Relaxed point defects in Tb6PtBr10 (P-1)

Each is one defect in a periodic cell, named by the atoms that it adds and removes. Nearby atoms may have rearranged, and its site needn't be the most stable one. Unless it was free, the lattice is the bulk crystal's, which may come from another functional.

One interstitial Tb atom (Br30Pt3Tb19, charge +2, atomic moments summing to 0.7 μB), loosely relaxed in r2SCAN+rVV10:
52
Lattice="-3.6473 5.365 8.3423 -6.0991 3.4021 -8.3534 -11.9479 -8.6684 0.0631" pbc="T T T"
Br -13.313 -0.441 -6.851
Tb -15.917 -4.612 -6.764
Tb -7.247 2.079 -6.326
Br -13.364 -4.149 -5.276
Br -4.827 2.357 -4.528
Br -12.099 2.553 -4.498
Tb -17.85 -3.64 -4.066
Br -8.47 0.89 -3.891
Br -19.143 -1.135 -3.091
Br -11.973 -1.084 -3.049
Br -15.693 -3.088 -2.35
Br -10.884 5.564 -2.375
Br -8.494 -3.169 -2.346
Tb -6.164 1.124 -2.178
Tb -13.37 1.311 -2.113
Br -7.21 3.878 -1.672
Br -12.086 -4.837 -1.56
Tb -9.403 -0.63 -1.575
Tb -16.626 -0.44 -1.466
Tb -6.248 -2.411 -0.85
Tb -13.349 -2.236 -0.771
Br -3.636 1.83 -0.796
Tb -8.695 6.389 -0.825
Br -10.813 1.922 -0.722
Pt -7.25 -0.025 -0.02
Pt -14.46 0.086 0.037
Tb -13.089 -6.309 0.705
Br -3.657 -1.883 0.694
Br -18.094 -1.798 0.735
Br -10.872 -1.83 0.744
Tb -8.288 2.322 0.823
Tb -15.485 2.452 0.881
Br -14.417 -3.779 1.464
Tb -5.127 0.614 1.523
Br -9.574 4.919 1.501
Tb -12.316 0.712 1.589
Tb -8.309 -1.23 2.14
Br -10.828 -5.308 2.245
Tb -15.556 -1.159 2.161
Br -6.003 3.191 2.215
Br -13.23 3.251 2.341
Br -9.736 1.156 3.042
Br -2.498 1.176 3.079
Br -13.239 -0.847 3.869
Br -16.774 -2.531 4.505
Br -9.571 -2.515 4.514
Br -8.359 4.136 5.283
Tb -14.514 -2.044 6.252
Tb -5.8 4.666 6.726
Br -8.404 0.495 6.885
Br -11.978 -1.38 7.629
Pt -3.672 5.35 8.295

One interstitial Pt atom (Br30Pt4Tb18, charge -2), relaxed in r2SCAN+rVV10:
52
Lattice="-3.6473 5.365 8.3423 -6.0991 3.4021 -8.3534 -11.9479 -8.6684 0.0631" pbc="T T T"
Pt -17.978 -5.165 -8.109
Tb -15.948 -4.454 -6.406
Tb -7.141 2.217 -6.133
Br -13.178 -4.033 -5.055
Br -12.059 2.453 -4.503
Br -4.771 2.386 -4.412
Br -8.403 0.839 -3.857
Br -11.898 -1.055 -2.972
Br -8.375 -2.836 -2.525
Br -15.57 -3.355 -2.358
Tb -13.41 1.3 -2.121
Tb -6.11 1.341 -2.056
Br -10.578 5.677 -2.091
Tb -16.581 -0.771 -1.952
Br -7.629 3.759 -1.664
Tb -9.37 -0.454 -1.486
Br -11.984 -4.821 -1.399
Tb -13.427 -2.315 -0.808
Tb -6.185 -2.277 -0.844
Br -3.548 1.884 -0.643
Br -10.915 1.953 -0.631
Tb -8.237 6.637 -0.471
Pt -14.595 -0.009 -0.125
Pt -7.2 0.097 0.028
Pt -17.535 0.109 0.379
Tb -15.831 2.334 0.633
Br -10.906 -1.727 0.742
Br -17.783 -3.152 0.777
Br -3.582 -1.856 0.763
Tb -12.981 -6.243 0.94
Tb -8.187 2.487 0.9
Br -7.225 -3.767 1.428
Br -14.257 -3.724 1.591
Tb -5.055 0.625 1.583
Tb -12.588 0.707 1.561
Br -9.618 4.972 1.602
Tb -15.886 -1.268 2.022
Tb -8.299 -1.126 2.11
Br -13.538 3.219 2.258
Br -10.777 -5.226 2.449
Br -6.215 2.773 2.914
Br -9.867 1.202 2.959
Br -2.546 1.178 3.086
Br -13.535 -0.718 3.8
Br -9.521 -2.388 4.383
Br -16.616 -2.508 4.672
Br -13.197 -4.496 5.277
Br -8.256 4.324 5.429
Tb -14.263 -2.027 6.494
Br -11.747 -0.795 6.838
Br -8.314 0.573 6.851
Tb -5.576 4.713 6.894

One interstitial Pt atom (Br30Pt4Tb18, charge -4), loosely relaxed in r2SCAN+rVV10:
52
Lattice="-3.6473 5.365 8.3423 -6.0991 3.4021 -8.3534 -11.9479 -8.6684 0.0631" pbc="T T T"
Pt -17.686 -5.118 -8.022
Br -9.679 1.283 -7.521
Tb -7.165 2.355 -6.145
Tb -16.012 -4.138 -5.867
Br -8.669 4.634 -4.988
Br -13.071 -4.007 -4.925
Br -11.952 2.537 -4.485
Br -4.735 2.279 -4.378
Br -15.351 0.65 -4.002
Br -8.33 0.728 -3.879
Br -11.828 -1.066 -2.958
Br -15.605 -3.02 -2.71
Br -8.332 -2.956 -2.437
Tb -6.077 1.223 -2.073
Tb -13.346 1.289 -2.085
Br -10.802 5.796 -2.051
Tb -16.775 -0.533 -1.564
Br -7.66 3.646 -1.627
Br -14.432 3.89 -1.508
Tb -9.31 -0.535 -1.431
Br -11.943 -4.841 -1.301
Tb -13.48 -2.331 -0.845
Tb -6.076 -2.345 -0.81
Br -3.623 2.126 -0.79
Br -10.827 1.911 -0.575
Tb -8.412 6.52 -0.636
Pt -14.509 -0.008 -0.083
Pt -7.116 0.011 0.05
Br -17.64 -2.884 0.216
Pt -18.478 0.284 0.384
Tb -16.057 2.14 0.627
Br -10.857 -1.717 0.774
Tb -8.12 2.361 0.933
Tb -13.121 -6.364 1.009
Br -7.216 -3.857 1.388
Br -14.413 -3.724 1.503
Tb -4.737 0.549 1.485
Tb -12.577 0.691 1.595
Br -9.469 4.978 1.615
Tb -16.127 -1.057 1.878
Tb -8.177 -1.187 2.169
Br -13.585 3.17 2.243
Br -10.982 -5.002 2.347
Br -5.894 2.98 2.517
Br -9.747 1.138 3.041
Br -13.702 -0.763 3.732
Br -16.687 -2.504 4.775
Br -13.263 -4.514 5.218
Br -8.108 4.239 5.459
Tb -14.261 -2.002 6.425
Br -11.519 -1.047 6.438
Tb -5.646 4.915 7.203

One interstitial Pt atom (Br30Pt4Tb18, charge -1, atomic moments summing to 0.8 μB), relaxed in r2SCAN+rVV10:
52
Lattice="-3.6473 5.365 8.3423 -6.0991 3.4021 -8.3534 -11.9479 -8.6684 0.0631" pbc="T T T"
Pt -17.85 -5.158 -8.043
Br -9.631 1.594 -7.549
Tb -15.967 -4.311 -6.122
Tb -7.095 2.223 -6.08
Br -13.057 -4.017 -4.953
Br -12.112 2.572 -4.459
Br -4.73 2.295 -4.37
Br -15.436 0.715 -4.01
Br -8.374 0.757 -3.871
Br -11.923 -1.034 -2.95
Br -15.546 -3.186 -2.619
Br -8.379 -2.962 -2.445
Tb -13.416 1.312 -2.089
Br -10.692 5.697 -2.11
Tb -6.132 1.258 -2.046
Tb -16.668 -0.684 -1.804
Br -7.668 3.69 -1.658
Tb -9.372 -0.543 -1.491
Br -11.971 -4.816 -1.37
Br -14.368 3.966 -1.437
Tb -13.494 -2.314 -0.826
Tb -6.164 -2.315 -0.827
Br -10.921 1.903 -0.621
Br -3.537 1.878 -0.646
Tb -8.381 6.52 -0.568
Pt -14.617 0.005 -0.082
Pt -7.222 0.04 0.045
Br -17.676 -2.867 0.321
Pt -17.724 0.273 0.504
Br -10.953 -1.734 0.736
Tb -15.85 2.336 0.694
Tb -8.287 2.401 0.871
Tb -12.979 -6.235 0.962
Br -7.228 -3.801 1.412
Br -14.372 -3.742 1.537
Tb -5.093 0.643 1.594
Tb -12.596 0.695 1.597
Br -9.58 4.965 1.608
Tb -15.936 -1.188 2.039
Tb -8.323 -1.178 2.133
Br -13.504 3.211 2.278
Br -10.855 -5.103 2.386
Br -6.134 3.033 2.594
Br -9.872 1.142 3
Br -2.546 1.167 3.082
Br -13.561 -0.777 3.787
Br -16.598 -2.494 4.716
Br -13.223 -4.487 5.302
Br -8.181 4.277 5.475
Tb -14.219 -1.98 6.503
Br -11.54 -1.029 6.587
Tb -5.536 4.79 6.965

One interstitial Pt atom (Br30Pt4Tb18, charge -3, atomic moments summing to 0.7 μB), relaxed in r2SCAN+rVV10:
52
Lattice="-3.6473 5.365 8.3423 -6.0991 3.4021 -8.3534 -11.9479 -8.6684 0.0631" pbc="T T T"
Pt -17.814 -5.08 -7.973
Br -9.584 1.592 -7.516
Tb -6.995 2.274 -6.034
Tb -15.946 -4.116 -5.841
Br -13.068 -4.1 -4.948
Br -12.056 2.542 -4.464
Br -4.634 2.254 -4.319
Br -15.377 0.654 -3.984
Br -8.321 0.713 -3.873
Br -11.865 -1.037 -2.987
Br -15.571 -3.055 -2.762
Br -8.338 -2.965 -2.433
Tb -13.39 1.315 -2.072
Tb -6.106 1.241 -2.031
Br -10.629 5.708 -2.028
Br -7.652 3.666 -1.661
Tb -16.757 -0.594 -1.599
Tb -9.362 -0.551 -1.471
Br -11.925 -4.805 -1.381
Br -14.407 3.941 -1.43
Tb -13.479 -2.309 -0.865
Tb -6.126 -2.347 -0.779
Br -10.867 1.917 -0.6
Br -3.531 1.878 -0.621
Tb -8.194 6.642 -0.537
Pt -14.522 -0.005 -0.087
Pt -7.203 0.014 0.058
Br -17.513 -3.032 0.224
Pt -18.547 0.344 0.286
Tb -16.109 2.13 0.625
Br -10.907 -1.731 0.735
Tb -8.278 2.375 0.876
Tb -12.969 -6.188 0.971
Br -7.172 -3.831 1.442
Br -14.344 -3.7 1.517
Tb -5.079 0.618 1.609
Tb -12.61 0.701 1.613
Br -9.438 5.004 1.638
Tb -16.126 -1.103 1.819
Tb -8.318 -1.219 2.151
Br -10.894 -4.958 2.341
Br -13.63 3.173 2.253
Br -6.119 3.009 2.614
Br -9.823 1.134 3.035
Br -2.557 1.167 3.09
Br -13.694 -0.803 3.734
Br -16.651 -2.526 4.707
Br -13.244 -4.523 5.199
Br -8.154 4.247 5.518
Tb -14.226 -2.015 6.46
Br -11.497 -1.055 6.451
Tb -5.47 4.795 7.01

One interstitial Br atom (Br31Pt3Tb18, charge -1), relaxed in r2SCAN+rVV10:
52
Lattice="-3.6473 5.365 8.3423 -6.0991 3.4021 -8.3534 -11.9479 -8.6684 0.0631" pbc="T T T"
Tb -15.909 -4.616 -6.789
Br -13.198 -0.382 -6.822
Tb -7.136 2.196 -6.223
Br -13.312 -4.218 -5.332
Br -12.101 2.574 -4.452
Br -4.864 2.611 -4.477
Br -8.329 0.79 -3.874
Br -14.67 -1.358 -3.644
Br -11.565 -1.119 -2.962
Br -10.927 5.602 -2.369
Br -8.307 -3.156 -2.282
Tb -13.491 1.086 -2.296
Tb -6.093 1.256 -2.087
Tb -16.586 -0.602 -1.667
Br -7.518 3.784 -1.615
Br -11.995 -4.83 -1.496
Br -16.141 -3.473 -1.529
Tb -9.245 -0.614 -1.473
Br -14.316 3.924 -1.374
Tb -13.564 -2.335 -1.062
Tb -6.096 -2.34 -0.758
Br -10.83 1.858 -0.778
Tb -8.683 6.413 -0.848
Br -3.57 1.831 -0.708
Br -18.08 1.94 -0.708
Pt -14.486 0.017 -0.047
Pt -7.152 0.035 0.068
Br -10.827 -1.844 0.727
Tb -13.008 -6.312 0.82
Br -3.585 -1.844 0.797
Br -18.166 -1.737 0.776
Tb -15.491 2.381 0.773
Tb -8.276 2.392 0.805
Tb -12.332 0.618 1.447
Br -9.649 4.948 1.482
Br -14.154 -3.72 1.568
Tb -5.071 0.674 1.615
Tb -15.556 -1.235 2.05
Br -10.762 -5.46 2.222
Tb -8.338 -1.167 2.182
Br -13.25 3.135 2.323
Br -6 3.256 2.261
Br -2.477 1.176 3.04
Br -9.777 1.299 2.97
Br -13.366 -0.684 3.861
Br -16.825 -2.475 4.515
Br -9.93 -1.733 4.704
Br -13.102 -4.463 5.307
Br -8.333 4.235 5.307
Tb -14.523 -2.083 6.223
Tb -5.774 4.711 6.789
Pt -15.59 -3.306 8.371

One interstitial Br atom (Br31Pt3Tb18, charge -3), relaxed in r2SCAN+rVV10:
52
Lattice="-3.6473 5.365 8.3423 -6.0991 3.4021 -8.3534 -11.9479 -8.6684 0.0631" pbc="T T T"
Br -13.136 -0.422 -6.811
Tb -16.015 -4.36 -6.574
Tb -7.193 2.3 -6.175
Br -13.217 -4.243 -5.395
Br -4.841 2.427 -4.456
Br -12.074 2.586 -4.45
Br -16.184 -2.623 -4.08
Br -8.465 0.844 -3.901
Br -11.846 -1.238 -3.088
Br -19.257 -1.022 -2.9
Br -10.918 5.588 -2.263
Br -8.487 -3.169 -2.238
Tb -13.346 1.138 -2.175
Tb -6.158 1.215 -2.134
Br -12.632 -4.998 -1.861
Tb -16.486 -0.879 -1.694
Tb -9.379 -0.563 -1.534
Br -7.404 3.841 -1.532
Tb -13.307 -2.381 -0.766
Tb -6.175 -2.358 -0.816
Br -17.916 1.693 -0.827
Br -15.941 -3.51 -0.717
Br -3.638 1.757 -0.727
Br -10.812 1.944 -0.733
Tb -8.693 6.462 -0.708
Pt -14.426 -0.036 -0.034
Pt -7.22 0.012 0.007
Pt -11.955 -8.612 0.092
Br -3.629 -1.931 0.742
Br -10.802 -1.721 0.73
Tb -15.501 2.317 0.701
Tb -8.26 2.384 0.828
Tb -13.075 -6.27 0.85
Br -10.464 -5.107 0.93
Br -18.249 -1.546 0.9
Tb -5.041 0.581 1.536
Tb -12.326 0.667 1.503
Br -9.624 4.96 1.585
Br -13.712 -3.641 1.96
Tb -15.539 -1.345 2.003
Tb -8.277 -1.196 2.143
Br -13.279 3.204 2.257
Br -5.951 3.179 2.254
Br -9.757 1.215 3.045
Br -2.599 1.271 3.107
Br -13.398 -0.577 3.913
Br -16.65 -2.709 4.488
Br -9.603 -2.413 4.466
Br -8.331 4.167 5.304
Tb -14.507 -1.969 6.376
Br -8.46 0.431 6.772
Tb -5.773 4.722 6.853

One interstitial Br atom (Br31Pt3Tb18, charge -2, atomic moments summing to 0.6 μB), relaxed in r2SCAN+rVV10:
52
Lattice="-3.6473 5.365 8.3423 -6.0991 3.4021 -8.3534 -11.9479 -8.6684 0.0631" pbc="T T T"
Br -13.121 -0.419 -6.812
Tb -16.004 -4.353 -6.58
Tb -7.169 2.29 -6.159
Br -13.215 -4.255 -5.397
Br -4.835 2.43 -4.462
Br -12.08 2.583 -4.469
Br -16.16 -2.631 -4.057
Br -8.456 0.849 -3.887
Br -11.862 -1.213 -3.052
Br -19.263 -1.025 -2.905
Br -10.903 5.583 -2.256
Br -8.46 -3.178 -2.244
Tb -13.37 1.157 -2.195
Tb -6.154 1.231 -2.128
Br -12.631 -5 -1.854
Tb -16.506 -0.885 -1.683
Tb -9.353 -0.589 -1.544
Br -7.413 3.84 -1.535
Tb -13.321 -2.392 -0.754
Tb -6.162 -2.355 -0.814
Br -17.924 1.698 -0.833
Br -15.948 -3.517 -0.695
Br -3.621 1.747 -0.723
Br -10.833 1.904 -0.74
Tb -8.679 6.466 -0.709
Pt -14.42 -0.032 -0.053
Pt -7.222 0.01 0.004
Pt -11.962 -8.618 0.102
Br -10.812 -1.712 0.718
Tb -15.518 2.308 0.703
Tb -13.052 -6.26 0.838
Br -3.61 -1.885 0.75
Tb -8.275 2.38 0.821
Br -10.452 -5.099 0.949
Br -18.246 -1.542 0.902
Tb -5.076 0.614 1.539
Tb -12.348 0.668 1.53
Br -9.651 4.947 1.565
Br -13.695 -3.641 1.962
Tb -15.535 -1.356 1.994
Tb -8.281 -1.213 2.136
Br -13.296 3.204 2.25
Br -5.982 3.193 2.26
Br -9.757 1.19 3.033
Br -2.592 1.252 3.067
Br -13.413 -0.577 3.919
Br -16.649 -2.704 4.479
Br -9.61 -2.406 4.475
Br -8.335 4.19 5.311
Tb -14.508 -1.975 6.373
Br -8.435 0.444 6.794
Tb -5.754 4.718 6.822

Tb in place of one Pt atom (Br30Pt2Tb19, charge +1), loosely relaxed in r2SCAN+rVV10:
51
Lattice="-3.6473 5.365 8.3423 -6.0991 3.4021 -8.3534 -11.9479 -8.6684 0.0631" pbc="T T T"
Br -9.63 1.527 -7.567
Br -13.311 -0.456 -6.806
Tb -7.109 2.204 -6.191
Tb -15.994 -3.635 -5.51
Br -13.226 -4.213 -5.193
Br -4.732 2.423 -4.572
Br -12.153 2.571 -4.505
Br -8.357 0.826 -3.894
Br -11.966 -1.077 -3.064
Br -19.331 -1.03 -2.822
Br -15.809 -2.933 -2.632
Br -11.056 5.538 -2.364
Br -8.387 -3.224 -2.292
Tb -6.04 1.115 -2.155
Tb -13.396 1.293 -2.128
Br -12.177 -4.798 -1.568
Tb -9.321 -0.653 -1.61
Br -7.231 3.717 -1.58
Tb -16.735 -0.404 -1.483
Br -14.458 3.887 -1.409
Tb -13.485 -2.282 -0.884
Tb -8.811 6.008 -0.9
Tb -6.126 -2.39 -0.815
Br -10.812 1.861 -0.766
Br -3.515 1.784 -0.748
Br -18.236 1.967 -0.446
Pt -14.525 0.047 -0.009
Pt -7.198 -0.029 -0.022
Tb -20.631 0.104 0.174
Br -10.881 -1.8 0.618
Br -18.205 -1.872 0.654
Tb -12.95 -6.354 0.839
Tb -8.26 2.33 0.811
Tb -15.494 2.413 0.864
Br -14.675 -3.87 1.232
Tb -12.35 0.636 1.511
Tb -5.056 0.605 1.544
Br -9.702 4.818 1.533
Tb -15.627 -1.289 2.066
Tb -8.334 -1.22 2.102
Br -6.038 3.123 2.318
Br -13.26 3.142 2.396
Br -11.253 -4.761 2.454
Br -9.776 1.141 2.998
Br -2.498 1.143 3.024
Br -13.293 -0.882 3.785
Br -16.819 -2.547 4.534
Br -9.64 -2.338 4.564
Br -8.168 4.154 5.41
Tb -14.597 -1.894 6.15
Tb -5.519 4.746 6.969

Tb in place of one Pt atom (Br30Pt2Tb19, charge +3), relaxed in r2SCAN+rVV10:
51
Lattice="-3.6473 5.365 8.3423 -6.0991 3.4021 -8.3534 -11.9479 -8.6684 0.0631" pbc="T T T"
Tb -7.097 2.143 -6.287
Br -14.038 -4.238 -5.961
Br -8.573 4.411 -5.227
Tb -16.548 -3.769 -4.8
Br -4.73 2.124 -4.671
Br -11.973 2.466 -4.541
Br -15.389 0.703 -4
Br -8.279 0.82 -3.904
Br -11.878 -1.167 -3.005
Br -8.348 -3.135 -2.435
Br -15.486 -3.305 -2.231
Tb -5.963 1.074 -2.164
Tb -13.263 1.277 -2.159
Br -11.229 5.471 -2.244
Tb -16.546 -0.584 -1.749
Tb -9.263 -0.612 -1.591
Br -7.08 3.701 -1.59
Tb -6.062 -2.396 -0.895
Tb -8.944 5.641 -0.83
Br -11.555 -4.515 -0.732
Tb -13.282 -2.198 -0.697
Br -3.36 1.786 -0.707
Br -10.742 1.919 -0.734
Pt -14.536 0.081 -0.07
Pt -7.095 -0.027 -0.025
Br -18.223 -1.958 0.253
Tb -20.287 0.203 0.346
Br -3.409 -1.847 0.629
Tb -15.639 2.445 0.613
Br -10.818 -1.586 0.782
Tb -8.147 2.296 0.895
Tb -12.917 -6.391 1.044
Br -7.298 -3.876 1.314
Br -14.648 -3.833 1.315
Tb -4.946 0.585 1.548
Tb -12.417 0.831 1.547
Br -9.76 4.709 1.621
Tb -15.732 -1.25 1.935
Tb -8.194 -1.221 2.105
Br -13.506 3.297 2.245
Br -5.901 3.13 2.337
Br -9.727 1.113 3.006
Br -11.856 -4.882 3.38
Br -13.249 -1.083 3.548
Br -16.971 -1.879 4.608
Br -7.984 4.205 5.416
Br -14.432 -4.146 5.827
Tb -14.644 -1.193 5.975
Br -8.521 0.403 6.655
Tb -5.328 4.853 6.858
Br -12.042 -1.629 7.128

Tb in place of one Pt atom (Br30Pt2Tb19, charge -1), loosely relaxed in r2SCAN+rVV10:
51
Lattice="-3.6473 5.365 8.3423 -6.0991 3.4021 -8.3534 -11.9479 -8.6684 0.0631" pbc="T T T"
Br -13.266 -0.389 -6.823
Tb -15.669 -4.268 -6.713
Tb -7.522 2.204 -6.088
Br -13.195 -4.083 -5.121
Br -4.961 2.515 -4.671
Br -12.124 2.556 -4.485
Br -8.55 0.877 -3.76
Br -11.967 -1.116 -2.963
Br -8.46 -3.134 -2.3
Br -15.737 -3.036 -2.323
Tb -6.099 1.19 -2.159
Tb -13.412 1.254 -2.068
Br -7.134 3.814 -1.559
Tb -9.396 -0.616 -1.479
Tb -8.767 6.215 -1.472
Br -12.07 -4.908 -1.389
Tb -16.696 -0.521 -1.428
Br -14.487 3.897 -1.441
Tb -13.493 -2.349 -0.76
Tb -6.194 -2.336 -0.825
Br -10.856 1.91 -0.691
Br -3.564 1.864 -0.722
Pt -7.235 0.03 0.001
Pt -14.499 0.038 0.067
Tb -9.265 8.145 0.461
Br -3.744 -1.903 0.769
Br -10.885 -1.828 0.788
Br -18.19 -1.694 0.84
Tb -8.27 2.415 0.78
Tb -12.895 -6.494 0.93
Tb -15.494 2.416 0.893
Br -9.551 5.101 1.213
Br -14.418 -3.818 1.532
Tb -5.099 0.68 1.528
Tb -12.367 0.639 1.615
Tb -15.575 -1.21 2.214
Tb -8.318 -1.167 2.154
Br -6.025 3.249 2.224
Br -10.728 -5.279 2.332
Br -13.199 3.238 2.341
Br -9.748 1.237 3.028
Br -2.605 1.247 3.129
Br -13.312 -0.749 3.96
Br -16.764 -2.505 4.635
Br -9.583 -2.455 4.555
Br -12.984 -4.374 5.114
Br -8.309 4.214 5.338
Br -5.093 2.23 5.766
Tb -14.475 -2.181 6.432
Tb -5.687 4.733 6.978
Br -11.873 -1.26 7.598

Tb in place of one Pt atom (Br30Pt2Tb19, charge -3, atomic moments summing to 1.4 μB), loosely relaxed in r2SCAN+rVV10:
51
Lattice="-3.6473 5.365 8.3423 -6.0991 3.4021 -8.3534 -11.9479 -8.6684 0.0631" pbc="T T T"
Br -9.844 1.163 -7.386
Tb -16.07 -4.743 -6.97
Br -13.326 -0.422 -6.828
Tb -7.226 2.185 -6.43
Br -13.413 -4.171 -5.286
Br -4.984 2.579 -4.575
Br -12.113 2.66 -4.437
Br -8.437 0.879 -3.871
Br -11.982 -1.096 -3.006
Br -19.267 -1.016 -2.906
Br -8.413 -3.157 -2.283
Br -15.687 -2.99 -2.322
Tb -6.077 1.16 -2.168
Tb -13.402 1.284 -2.113
Tb -9.323 -0.594 -1.559
Br -11.995 -4.676 -1.46
Br -7.16 3.806 -1.495
Tb -16.671 -0.519 -1.422
Tb -2.848 -0.505 -1.235
Br -3.694 2.281 -0.915
Tb -6.097 -2.295 -0.794
Br -10.799 1.936 -0.763
Tb -13.458 -2.288 -0.744
Br -17.97 2.055 -0.651
Tb -8.552 6.137 -0.587
Pt -7.237 0.015 0
Pt -14.472 0.088 0.054
Tb -13.054 -6.485 0.692
Br -10.837 -1.794 0.749
Tb -8.131 2.394 0.847
Br -18.008 -1.867 0.882
Tb -15.518 2.424 0.912
Tb -4.85 0.557 1.326
Tb -12.279 0.714 1.497
Br -14.311 -3.741 1.588
Br -9.73 4.795 1.609
Tb -8.233 -1.169 2.153
Tb -15.503 -1.145 2.246
Br -10.869 -5.635 2.344
Br -5.867 3.123 2.295
Br -13.257 3.176 2.431
Br -9.723 1.17 3.022
Br -2.467 1.144 3.053
Br -13.105 -0.685 3.846
Br -9.599 -2.529 4.523
Br -16.626 -2.525 4.651
Br -8.506 4.098 5.09
Br -4.796 2.523 6.067
Tb -14.323 -1.728 6.279
Br -8.456 0.47 6.871
Tb -3.768 5.035 7.506

Tb in place of one Pt atom (Br30Pt2Tb19, charge +2, atomic moments summing to 0.7 μB), relaxed in r2SCAN+rVV10:
51
Lattice="-3.6473 5.365 8.3423 -6.0991 3.4021 -8.3534 -11.9479 -8.6684 0.0631" pbc="T T T"
Tb -6.991 2.191 -6.278
Br -13.921 -4.26 -5.937
Br -8.584 4.417 -5.233
Tb -16.508 -3.804 -4.961
Br -4.706 2.128 -4.502
Br -11.975 2.465 -4.531
Br -15.408 0.727 -4.003
Br -8.279 0.812 -3.903
Br -11.879 -1.164 -3.03
Br -8.334 -3.136 -2.418
Br -15.501 -3.307 -2.301
Tb -13.271 1.272 -2.168
Br -11.235 5.464 -2.202
Tb -5.989 1.084 -2.136
Tb -16.551 -0.603 -1.769
Tb -9.269 -0.617 -1.586
Br -7.129 3.702 -1.569
Br -11.577 -4.519 -0.78
Tb -6.051 -2.396 -0.848
Tb -8.941 5.694 -0.8
Tb -13.311 -2.213 -0.747
Br -3.394 1.797 -0.692
Br -10.754 1.911 -0.732
Pt -14.537 0.071 -0.09
Pt -7.114 -0.039 -0.007
Br -18.225 -1.927 0.254
Tb -20.332 0.263 0.264
Tb -15.644 2.436 0.586
Br -3.394 -1.828 0.668
Br -10.833 -1.608 0.769
Tb -8.156 2.288 0.899
Tb -12.914 -6.373 1.049
Br -7.301 -3.888 1.345
Br -14.637 -3.832 1.311
Tb -12.424 0.808 1.524
Tb -4.957 0.587 1.553
Br -9.734 4.72 1.645
Tb -15.723 -1.255 1.925
Tb -8.209 -1.215 2.113
Br -13.502 3.283 2.224
Br -5.912 3.137 2.351
Br -9.755 1.115 3.011
Br -11.867 -4.916 3.474
Br -13.237 -1.095 3.529
Br -16.959 -1.895 4.593
Br -8.008 4.197 5.446
Br -14.462 -4.162 5.785
Tb -14.624 -1.233 5.975
Br -8.511 0.408 6.642
Tb -5.345 4.867 6.873
Br -11.982 -1.591 7.097

Tb in place of one Pt atom (Br30Pt2Tb19, charge -2, atomic moments summing to 0.7 μB), loosely relaxed in r2SCAN+rVV10:
51
Lattice="-3.6473 5.365 8.3423 -6.0991 3.4021 -8.3534 -11.9479 -8.6684 0.0631" pbc="T T T"
Br -9.796 1.344 -7.442
Tb -16.008 -4.752 -6.943
Br -13.291 -0.4 -6.82
Tb -7.171 2.18 -6.416
Br -16.926 -2.246 -5.994
Br -13.397 -4.186 -5.269
Br -4.957 2.575 -4.547
Br -12.156 2.695 -4.452
Br -8.418 0.901 -3.874
Br -11.986 -1.077 -3.013
Br -19.328 -1.019 -2.843
Br -8.405 -3.156 -2.278
Br -15.698 -3.037 -2.291
Tb -6.068 1.147 -2.144
Tb -13.431 1.292 -2.117
Tb -9.338 -0.596 -1.59
Br -11.983 -4.664 -1.468
Br -7.159 3.777 -1.518
Tb -2.725 -0.551 -1.388
Tb -16.664 -0.543 -1.43
Tb -13.462 -2.277 -0.752
Tb -6.11 -2.283 -0.79
Br -10.815 1.947 -0.788
Br -3.647 2.152 -0.798
Br -17.956 2.044 -0.662
Tb -8.534 6.071 -0.534
Pt -7.27 0.015 0.003
Pt -14.482 0.09 0.052
Tb -12.976 -6.471 0.692
Br -10.854 -1.785 0.728
Tb -8.226 2.392 0.808
Br -17.988 -1.891 0.882
Tb -15.529 2.423 0.918
Tb -5.029 0.617 1.42
Tb -12.293 0.74 1.492
Br -14.293 -3.758 1.577
Br -9.751 4.793 1.658
Tb -8.299 -1.183 2.141
Tb -15.49 -1.155 2.241
Br -5.981 3.145 2.324
Br -13.26 3.224 2.392
Br -2.503 1.138 2.954
Br -9.747 1.171 3.021
Br -13.095 -0.686 3.833
Br -9.615 -2.534 4.517
Br -16.638 -2.545 4.658
Br -8.517 4.082 5.098
Br -4.758 2.491 6.045
Tb -14.312 -1.69 6.261
Br -8.422 0.502 6.908
Tb -3.674 5.017 7.513

Tb in place of one Pt atom (Br30Pt2Tb19, charge -4, atomic moments summing to 0.7 μB), loosely relaxed in r2SCAN+rVV10:
51
Lattice="-3.6473 5.365 8.3423 -6.0991 3.4021 -8.3534 -11.9479 -8.6684 0.0631" pbc="T T T"
Br -9.811 1.167 -7.379
Tb -16.035 -4.76 -6.965
Br -13.306 -0.402 -6.821
Tb -7.203 2.2 -6.429
Br -13.412 -4.166 -5.269
Br -4.979 2.586 -4.546
Br -12.132 2.673 -4.436
Br -8.41 0.865 -3.875
Br -12.016 -1.1 -3.022
Br -19.295 -1.032 -2.898
Br -8.373 -3.146 -2.289
Br -15.722 -2.978 -2.31
Tb -6.029 1.117 -2.116
Tb -13.426 1.291 -2.121
Tb -9.326 -0.6 -1.589
Br -11.994 -4.665 -1.461
Br -7.2 3.766 -1.545
Tb -16.718 -0.507 -1.388
Tb -2.827 -0.493 -1.235
Br -3.655 2.298 -0.916
Tb -6.042 -2.217 -0.787
Br -10.821 1.938 -0.781
Tb -13.485 -2.276 -0.748
Br -17.975 2.091 -0.658
Tb -8.537 6.088 -0.519
Pt -7.313 0.028 0.023
Pt -14.488 0.099 0.052
Tb -13.032 -6.508 0.688
Br -10.859 -1.797 0.732
Tb -8.136 2.419 0.846
Br -17.99 -1.916 0.904
Tb -15.541 2.432 0.905
Tb -4.84 0.538 1.256
Tb -12.285 0.721 1.477
Br -14.289 -3.734 1.595
Br -9.78 4.79 1.644
Tb -8.257 -1.165 2.163
Tb -15.504 -1.141 2.247
Br -5.852 3.105 2.286
Br -10.857 -5.648 2.359
Br -13.273 3.175 2.423
Br -9.751 1.178 3.021
Br -2.469 1.151 3.049
Br -13.099 -0.676 3.832
Br -9.634 -2.53 4.537
Br -16.623 -2.522 4.627
Br -8.458 4.08 5.053
Br -4.778 2.486 6.081
Tb -14.316 -1.71 6.278
Br -8.466 0.482 6.871
Tb -3.711 5.001 7.485
